Relaxed structures: P6/mmm TaB2(10-11) on F-43m ZnS(110)

6 cells of TaB2(10-11) on 4 of ZnS(110), with [1-210] along [1-1-1]; the film is strained by +3.1% and +0.6% in the plane and −0.3% along its normal. The learned potential PET-MAD placed the film on the substrate, for up to three pairs of terminations. DFT then relaxed up to 6 Å on each side of the interface, with the rest of the substrate held and the rest of the film rigid, and the same atoms of each slab alone.

The interface (72 B, 40 S, 36 Ta and 40 Zn atoms), relaxed in r2SCAN+rVV10:
188
Lattice="7.595 5.3705 0 -7.595 5.3705 0 0 0 43.2" pbc="T T F"
S -3.799 4.121 6.535
S -0.002 4.121 6.535
S 3.796 4.121 6.535
S -0.002 9.491 6.535
Zn -1.902 3.067 7.1
Zn 1.896 3.067 7.1
Zn -1.902 8.438 7.1
Zn 1.896 8.438 7.1
Zn -3.796 5.366 8.475
Zn 0.002 5.366 8.475
Zn 3.799 5.366 8.475
Zn 0.002 10.737 8.475
S -1.898 1.343 8.577
S 1.9 1.343 8.577
S -1.898 6.714 8.577
S 1.9 6.714 8.577
S -3.796 4.047 10.434
S 0.001 4.047 10.434
S 3.799 4.047 10.434
S 0.001 9.418 10.434
Zn -1.898 2.696 10.483
Zn 1.9 2.696 10.483
Zn -1.898 8.066 10.483
Zn 1.9 8.066 10.483
Zn 0 0 12.354
S -1.899 1.343 12.354
S 1.899 1.343 12.354
Zn -3.798 5.37 12.354
Zn 0 5.37 12.354
Zn 3.798 5.371 12.354
S -1.899 6.713 12.354
S 1.899 6.713 12.354
Zn -1.899 2.685 14.252
Zn 1.899 2.685 14.252
S -3.798 4.028 14.252
S 0 4.028 14.252
S 3.798 4.028 14.252
Zn -1.899 8.056 14.252
Zn 1.899 8.056 14.252
S 0 9.398 14.252
Zn 0 0 16.151
S -1.899 1.343 16.151
S 1.899 1.343 16.151
Zn -3.798 5.37 16.151
Zn 0 5.37 16.151
Zn 3.798 5.371 16.151
S -1.899 6.713 16.151
S 1.899 6.713 16.151
Zn -1.899 2.685 18.05
Zn 1.899 2.685 18.05
S -3.798 4.028 18.05
S 0 4.028 18.05
S 3.798 4.028 18.05
Zn -1.899 8.056 18.05
Zn 1.899 8.056 18.05
S 0 9.398 18.05
Zn -0.016 5.399 19.918
Zn 3.795 5.383 19.944
S 5.747 6.632 19.863
S -1.946 6.683 19.909
S 1.884 6.7 19.949
S 1.885 1.411 20.006
Zn -3.878 5.378 19.954
Zn 0.074 10.685 20
Zn -1.807 2.75 21.575
S -3.823 3.85 21.705
S 0.057 4.117 21.845
Zn -2.005 8.044 21.764
S 3.803 4.165 21.928
Zn 1.825 7.998 21.86
S -0.066 9.312 21.904
Zn 1.952 2.723 22.019
S -5.565 6.319 23.473
S -1.663 1.798 23.602
S -2.241 6.722 23.6
Zn -0.041 0.063 23.768
Zn -3.767 4.863 23.773
Zn -0.568 5.122 23.814
Zn 4.63 5.246 23.778
S 1.836 6.443 24.149
B 1.113 7.398 25.638
B -3.881 3.7 25.677
B 4.978 4.595 25.745
B 2.463 2.79 25.801
B -0.089 0.951 25.865
B -1.285 5.442 25.854
Ta -1.52 2.951 26.075
Ta -5.322 5.809 26.09
Ta 3.529 6.591 26.149
Ta -2.766 7.479 26.111
B 0.829 2.394 26.191
Ta 1.058 4.801 26.151
Ta -0.257 9.316 26.19
B 3.38 4.134 26.304
B -2.929 5.067 26.275
B -0.423 6.89 26.323
B 2.092 8.704 26.264
B 5.898 5.954 26.413
B 0.178 3.29 27.763
B 2.714 5.114 27.795
B -3.604 6.011 27.769
B 5.245 6.908 27.806
B -1.089 7.783 27.788
B 1.459 9.591 27.763
Ta -3.78 3.583 28.077
Ta 5.043 4.46 28.136
Ta 1.281 7.16 28.117
Ta 0.021 0.874 28.193
Ta 2.556 2.665 28.171
Ta -1.22 5.304 28.166
B -1.419 2.901 28.459
B 1.111 4.684 28.462
B -5.215 5.594 28.459
B 3.631 6.49 28.471
B -2.682 7.362 28.473
B -0.163 9.181 28.456
B 2.976 7.442 29.847
B -2.083 3.843 29.854
B 0.459 5.646 29.851
B -5.868 6.524 29.87
B -3.339 8.32 29.864
B -0.817 10.111 29.853
Ta 0.277 3.187 30.209
Ta 2.803 4.997 30.207
Ta -3.519 5.867 30.2
Ta 5.338 6.788 30.216
Ta -0.985 7.664 30.206
Ta 1.544 9.451 30.198
B 0.117 0.746 30.539
B 2.649 2.536 30.539
B -3.681 3.431 30.539
B 5.18 4.326 30.539
B -1.149 5.221 30.539
B 1.383 7.011 30.539
B -0.549 1.687 31.918
B 1.983 3.477 31.918
B -4.346 4.372 31.918
B 4.514 5.267 31.918
B -1.815 6.162 31.918
B 0.717 7.952 31.918
Ta -1.975 3.705 32.264
Ta 0.557 5.495 32.264
Ta -5.772 6.39 32.264
Ta 3.088 7.285 32.264
Ta -3.241 8.18 32.264
Ta -0.709 9.97 32.264
B 0.389 3.046 32.606
B 2.92 4.836 32.606
B -3.409 5.731 32.606
B 5.452 6.626 32.606
B -0.877 7.521 32.606
B 1.654 9.312 32.606
B -2.822 2.215 33.988
B -0.29 4.005 33.988
B -6.619 4.9 33.988
B 2.241 5.795 33.988
B -4.088 6.69 33.988
B -1.556 8.48 33.988
Ta -0.452 1.549 34.309
Ta 2.08 3.339 34.309
Ta -4.249 4.234 34.309
Ta 4.612 5.129 34.309
Ta -1.717 6.024 34.309
Ta 0.814 7.814 34.309
B -1.904 3.603 34.669
B 0.628 5.393 34.669
B -5.701 6.288 34.669
B 3.159 7.183 34.669
B -3.17 8.079 34.669
B -0.638 9.869 34.669
Ta -2.733 2.091 36.295
Ta -0.201 3.881 36.295
Ta -6.53 4.776 36.295
Ta 2.331 5.671 36.295
Ta -3.998 6.566 36.295
Ta -1.467 8.356 36.295
B 1.234 1.85 36.352
B 3.766 3.641 36.352
B -2.563 4.536 36.352
B 6.297 5.431 36.352
B -0.032 6.326 36.352
B 2.5 8.116 36.352
B -0.413 1.495 36.688
B 2.119 3.285 36.688
B -4.211 4.181 36.688
B 4.65 5.075 36.688
B -1.679 5.971 36.688
B 0.853 7.761 36.688

The strained slab of P6/mmm TaB2(10-11) alone (72 B and 36 Ta atoms), relaxed in r2SCAN+rVV10:
108
Lattice="7.595 5.3705 0 -7.595 5.3705 0 0 0 24" pbc="T T F"
B -0.045 0.93 6.53
B 2.487 2.72 6.53
B -3.842 3.616 6.53
B 5.018 4.511 6.53
B -1.311 5.406 6.53
B 1.221 7.196 6.53
B 0.852 2.351 6.86
Ta -1.506 3 6.946
B 3.384 4.141 6.86
Ta 1.026 4.79 6.946
B -2.945 5.037 6.86
Ta -5.303 5.685 6.946
B 5.915 5.932 6.86
Ta 3.558 6.58 6.946
B -0.414 6.827 6.86
Ta -2.771 7.475 6.946
B 2.118 8.617 6.86
Ta -0.24 9.265 6.946
B 0.195 3.277 8.564
B 2.727 5.067 8.564
B -3.602 5.962 8.564
B 5.259 6.857 8.564
B -1.07 7.753 8.564
B 1.461 9.543 8.564
Ta 0.013 0.851 8.927
Ta 2.545 2.641 8.927
Ta -3.784 3.536 8.927
Ta 5.077 4.431 8.927
Ta -1.253 5.326 8.927
Ta 1.279 7.116 8.927
B -1.42 2.877 9.235
B 1.112 4.667 9.235
B -5.218 5.562 9.235
B 3.643 6.457 9.235
B -2.686 7.352 9.235
B -0.154 9.142 9.235
B -2.088 3.835 10.626
B 0.443 5.625 10.626
B -5.886 6.52 10.626
B 2.975 7.415 10.626
B -3.354 8.31 10.626
B -0.823 10.1 10.626
Ta 0.261 3.181 10.98
Ta 2.793 4.971 10.98
Ta -3.537 5.866 10.98
Ta 5.324 6.761 10.98
Ta -1.005 7.656 10.98
Ta 1.527 9.447 10.98
B 0.109 0.73 11.311
B 2.64 2.52 11.311
B -3.689 3.415 11.311
B 5.172 4.31 11.311
B -1.157 5.205 11.311
B 1.375 6.995 11.311
B -0.557 1.67 12.691
B 1.975 3.461 12.691
B -4.355 4.356 12.691
B 4.506 5.251 12.691
B -1.823 6.146 12.691
B 0.709 7.936 12.691
Ta -1.983 3.689 13.036
Ta 0.548 5.479 13.036
Ta -5.781 6.374 13.036
Ta 3.08 7.269 13.036
Ta -3.249 8.164 13.036
Ta -0.717 9.954 13.036
B 0.38 3.03 13.379
B 2.912 4.82 13.379
B -3.417 5.715 13.379
B 5.444 6.61 13.379
B -0.886 7.505 13.379
B 1.646 9.296 13.379
B -2.83 2.199 14.76
B -0.299 3.989 14.76
B -6.628 4.884 14.76
B 2.233 5.779 14.76
B -4.096 6.674 14.76
B -1.564 8.464 14.76
Ta -0.46 1.533 15.082
Ta 2.072 3.323 15.082
Ta -4.257 4.218 15.082
Ta 4.603 5.113 15.082
Ta -1.726 6.008 15.082
Ta 0.806 7.798 15.082
B -1.912 3.587 15.442
B 0.619 5.377 15.442
B -5.71 6.272 15.442
B 3.151 7.167 15.442
B -3.178 8.062 15.442
B -0.646 9.853 15.442
B 1.226 1.834 17.125
Ta -2.741 2.074 17.068
B 3.758 3.624 17.125
Ta -0.209 3.865 17.068
B -2.572 4.52 17.125
Ta -6.538 4.76 17.068
B 6.289 5.415 17.125
Ta 2.322 5.655 17.068
B -0.04 6.31 17.125
Ta -4.007 6.55 17.068
B 2.492 8.1 17.125
Ta -1.475 8.34 17.068
B -0.421 1.479 17.46
B 2.11 3.269 17.46
B -4.219 4.164 17.46
B 4.642 5.059 17.46
B -1.687 5.955 17.46
B 0.844 7.745 17.46
